Relaxed structures: Im-3m Li(110) on P63/mmc Tm(10-10)

16 cells of Li(110) on 7 of Tm(10-10), with [1-13] along [1-21-6]; the film is strained by +0.6% and −0.7% in the plane and +0.2% along its normal. The learned potential PET-MAD placed the film on the substrate, for up to three pairs of terminations. DFT then relaxed up to 6 Å on each side of the interface, with the rest of the substrate held and the rest of the film rigid, and the same atoms of each slab alone.

The interface (Li80Tm56), relaxed in r2SCAN+rVV10:
136
Lattice="3.5479 10.9828 0 -10.6436 5.4914 0 0 0 35.84" pbc="T T F"
Tm -5.333 4.117 6.633
Tm -1.786 4.117 6.633
Tm -8.881 9.609 6.633
Tm -5.333 9.609 6.633
Tm -1.786 9.609 6.633
Tm 1.762 9.609 6.633
Tm -5.333 15.1 6.633
Tm -0.012 1.368 7.789
Tm -7.108 6.859 7.789
Tm -3.56 6.859 7.789
Tm -0.012 6.859 7.789
Tm -7.108 12.351 7.789
Tm -3.56 12.351 7.789
Tm -0.012 12.351 7.789
Tm -7.102 4.117 9.765
Tm -3.554 4.117 9.765
Tm -0.006 4.117 9.765
Tm -7.102 9.608 9.765
Tm -3.554 9.608 9.765
Tm -0.006 9.608 9.765
Tm -7.102 15.1 9.765
Tm -1.779 1.37 10.872
Tm -8.875 6.862 10.872
Tm -5.327 6.862 10.872
Tm -1.779 6.862 10.872
Tm 1.769 6.862 10.872
Tm -5.327 12.353 10.872
Tm -1.779 12.353 10.872
Tm -1.784 4.118 12.942
Tm -8.876 9.61 12.945
Tm -1.778 9.606 12.943
Tm -5.327 15.101 12.942
Tm -5.333 4.116 12.952
Tm -5.323 9.608 12.95
Tm 1.769 9.606 12.95
Tm -0.019 1.362 13.938
Tm -3.558 6.846 13.948
Tm -7.103 6.876 13.944
Tm 0 6.875 13.942
Tm -7.093 12.352 13.951
Tm -3.548 12.354 13.953
Tm -0.008 12.354 13.951
Tm -0.017 4.127 15.93
Tm -7.125 4.127 15.965
Tm -3.566 4.123 16.012
Tm -7.095 9.608 16.011
Tm -3.532 9.592 15.962
Tm -0.002 9.578 15.988
Tm -7.089 15.118 15.982
Tm -8.907 6.93 16.849
Tm -1.789 1.378 16.88
Tm -1.772 6.826 16.871
Tm 1.787 6.844 16.875
Tm -5.345 6.867 16.886
Tm -5.302 12.315 16.88
Tm -1.778 12.362 16.878
Li -6.162 4.157 19.04
Li -1.382 4.468 19.049
Li -9.334 9.39 19.001
Li -4.875 9.62 18.999
Li 2.803 9.15 19.116
Li -2.167 8.847 19.208
Li 0.228 10.438 19.197
Li -8.846 5.142 19.31
Li -3.643 2.819 19.351
Li -7.219 11.16 19.448
Li -3.838 6.129 19.544
Li -7.005 7.664 19.535
Li 0.303 7.089 19.608
Li -0.517 1.482 19.651
Li -2.744 11.69 19.676
Li -5.105 13.382 19.694
Li -4.456 8.06 21.75
Li -0.011 12.104 21.729
Li 0.905 5.208 21.824
Li -6.561 5.836 21.761
Li -1.782 6.632 21.763
Li -9.2 7.31 21.796
Li -4.906 11.388 21.846
Li -7.584 12.893 21.772
Li -2.692 13.575 21.839
Li -1.309 3.215 21.896
Li 0.403 8.776 21.926
Li -7.098 9.414 21.949
Li 2.664 10.709 21.886
Li -3.932 4.496 21.962
Li -2.214 10.026 22.001
Li -5.351 14.947 22.067
Li -1.106 1.488 24.302
Li -3.767 2.861 24.302
Li 1.111 3.548 24.302
Li -6.428 4.234 24.302
Li -1.549 4.921 24.302
Li -9.089 5.607 24.302
Li -4.21 6.293 24.302
Li 0.668 6.98 24.302
Li -6.871 7.666 24.302
Li -1.993 8.353 24.302
Li 2.885 9.039 24.302
Li -4.654 9.726 24.302
Li 0.225 10.412 24.302
Li -7.315 11.098 24.302
Li -2.436 11.785 24.302
Li -5.097 13.158 24.302
Li -1.329 3.207 26.721
Li -3.99 4.58 26.721
Li 0.889 5.266 26.721
Li -6.651 5.952 26.721
Li -1.772 6.639 26.721
Li -9.312 7.325 26.721
Li -4.433 8.012 26.721
Li 0.445 8.698 26.721
Li -7.094 9.384 26.721
Li -2.216 10.071 26.721
Li 2.663 10.757 26.721
Li -4.877 11.444 26.721
Li 0.002 12.13 26.721
Li -7.538 12.817 26.721
Li -2.659 13.503 26.721
Li -5.32 14.876 26.721
Li -1.113 1.491 29.086
Li -3.774 2.864 29.086
Li 1.104 3.55 29.086
Li -6.435 4.237 29.086
Li -1.557 4.923 29.086
Li -9.096 5.61 29.086
Li -4.218 6.296 29.086
Li 0.661 6.982 29.086
Li -6.878 7.669 29.086
Li -2 8.355 29.086
Li 2.878 9.042 29.086
Li -4.661 9.728 29.086
Li 0.217 10.415 29.086
Li -7.322 11.101 29.086
Li -2.444 11.787 29.086
Li -5.104 13.16 29.086

The strained slab of Im-3m Li(110) alone (Li80), relaxed in r2SCAN+rVV10:
80
Lattice="3.5479 10.9828 0 -10.6436 5.4914 0 0 0 23.04" pbc="T T F"
Li -1.112 1.486 6.738
Li -3.773 2.859 6.738
Li 1.106 3.546 6.738
Li -6.434 4.232 6.738
Li -1.555 4.918 6.738
Li -9.095 5.605 6.738
Li -4.216 6.291 6.738
Li 0.662 6.978 6.738
Li -6.877 7.664 6.738
Li -1.999 8.351 6.738
Li 2.879 9.037 6.738
Li -4.66 9.723 6.738
Li 0.219 10.41 6.738
Li -7.321 11.096 6.738
Li -2.442 11.783 6.738
Li -5.103 13.156 6.738
Li -1.327 3.202 9.102
Li -3.988 4.575 9.102
Li 0.89 5.261 9.102
Li -6.649 5.948 9.102
Li -1.77 6.634 9.102
Li -9.31 7.32 9.102
Li -4.431 8.007 9.102
Li 0.447 8.693 9.102
Li -7.092 9.38 9.102
Li -2.214 10.066 9.102
Li 2.664 10.753 9.102
Li -4.875 11.439 9.102
Li 0.003 12.125 9.102
Li -7.536 12.812 9.102
Li -2.658 13.498 9.102
Li -5.318 14.871 9.102
Li -1.103 1.483 11.517
Li -3.764 2.856 11.517
Li 1.114 3.542 11.517
Li -6.425 4.229 11.517
Li -1.547 4.915 11.517
Li -9.086 5.601 11.517
Li -4.208 6.288 11.517
Li 0.67 6.974 11.517
Li -6.869 7.661 11.517
Li -1.99 8.347 11.517
Li 2.888 9.034 11.517
Li -4.651 9.72 11.517
Li 0.227 10.406 11.517
Li -7.312 11.093 11.517
Li -2.434 11.779 11.517
Li -5.095 13.152 11.517
Li -1.326 3.201 13.936
Li -3.987 4.574 13.936
Li 0.891 5.261 13.936
Li -6.648 5.947 13.936
Li -1.77 6.633 13.936
Li -9.309 7.32 13.936
Li -4.431 8.006 13.936
Li 0.448 8.693 13.936
Li -7.092 9.379 13.936
Li -2.213 10.066 13.936
Li 2.665 10.752 13.936
Li -4.874 11.438 13.936
Li 0.004 12.125 13.936
Li -7.535 12.811 13.936
Li -2.657 13.498 13.936
Li -5.318 14.87 13.936
Li -1.111 1.486 16.301
Li -3.772 2.858 16.301
Li 1.107 3.545 16.301
Li -6.432 4.231 16.301
Li -1.554 4.918 16.301
Li -9.093 5.604 16.301
Li -4.215 6.29 16.301
Li 0.663 6.977 16.301
Li -6.876 7.663 16.301
Li -1.998 8.35 16.301
Li 2.881 9.036 16.301
Li -4.659 9.723 16.301
Li 0.22 10.409 16.301
Li -7.319 11.095 16.301
Li -2.441 11.782 16.301
Li -5.102 13.155 16.301
